Relaxed point defects in LaMg6Ga2 (P4/mmm)

Each is one defect in a periodic cell, named by the atoms that it adds and removes. Nearby atoms may have rearranged, and its site needn't be the most stable one. Unless it was free, the lattice is the bulk crystal's, which may come from another functional.

One interstitial Se atom (Ga16La8Mg48Se), relaxed in r2SCAN with the lattice free:
73
Lattice="-8.9748 -8.9748 0 8.9748 0 -10.3465 17.9496 -17.9496 -20.693" pbc="T T T"
Mg 17.96 -24.389 -28.281
Mg 24.398 -17.951 -28.281
Mg 15.694 -24.66 -25.85
Mg 13.473 -22.438 -25.863
Mg 20.2 -20.191 -25.877
Mg 13.46 -24.68 -23.596
Mg 15.714 -22.425 -23.596
Mg 13.485 -20.196 -23.596
Mg 17.96 -20.199 -23.594
Mg 15.712 -17.951 -23.594
Mg 20.208 -17.951 -23.594
Mg 17.96 -15.702 -23.594
Mg 20.206 -13.476 -23.596
Ga 11.234 -24.677 -21.98
Ga 11.241 -20.207 -21.959
Ga 15.711 -20.199 -21.98
Ga 15.711 -15.702 -21.98
La 13.473 -22.438 -20.742
La 13.476 -17.951 -20.746
La 17.96 -13.467 -20.746
Ga 11.221 -20.186 -19.484
Ga 11.221 -15.715 -19.484
Ga 15.658 -15.649 -19.51
Ga 15.725 -11.211 -19.484
Mg 6.696 -22.422 -17.83
Mg 8.985 -20.211 -17.841
Mg 6.725 -17.951 -17.841
Mg 11.245 -17.951 -17.841
Mg 8.985 -15.691 -17.841
Mg 13.456 -15.661 -17.83
Mg 11.275 -13.479 -17.83
Mg 13.489 -11.265 -17.83
Mg 8.985 -17.951 -15.557
Mg 6.745 -20.191 -15.531
Mg 4.502 -17.951 -15.523
Mg 6.745 -15.71 -15.531
Mg 11.226 -15.71 -15.531
Mg 4.498 -13.463 -15.516
Mg 8.985 -13.467 -15.523
Mg 6.72 -11.241 -15.504
Mg 11.251 -11.241 -15.504
Mg 11.251 -6.71 -15.504
Mg 8.985 -8.976 -15.033
Mg 4.511 -15.705 -13.249
Mg 6.739 -13.476 -13.249
Mg 8.985 -11.292 -13.201
Mg 4.485 -11.221 -13.249
Mg 6.669 -8.976 -13.201
Mg 11.301 -8.976 -13.201
Mg 8.985 -6.66 -13.201
Mg 11.231 -4.476 -13.249
Ga 2.266 -15.695 -11.613
Ga 2.259 -11.225 -11.633
Ga 6.729 -11.232 -11.613
Ga 6.729 -6.72 -11.613
La 4.498 -13.463 -10.396
La 4.494 -8.976 -10.399
La 8.985 -8.976 -10.377
La 8.985 -4.485 -10.399
La 0.01 -8.976 -10.274
Ga 2.312 -11.277 -9.163
Ga 2.312 -6.674 -9.163
Ga 6.684 -2.303 -9.163
Ga 6.75 -6.74 -9.137
Mg 0.01 -11.512 -7.588
Mg 2.547 -8.976 -7.588
Mg -2.279 -13.479 -7.483
Mg 4.514 -6.686 -7.483
Mg 2.3 -4.472 -7.483
Mg 4.482 -2.29 -7.483
Se 0.01 -8.976 -7.175
Mg -4.481 -8.976 -5.176
Mg 0.01 -4.484 -5.176
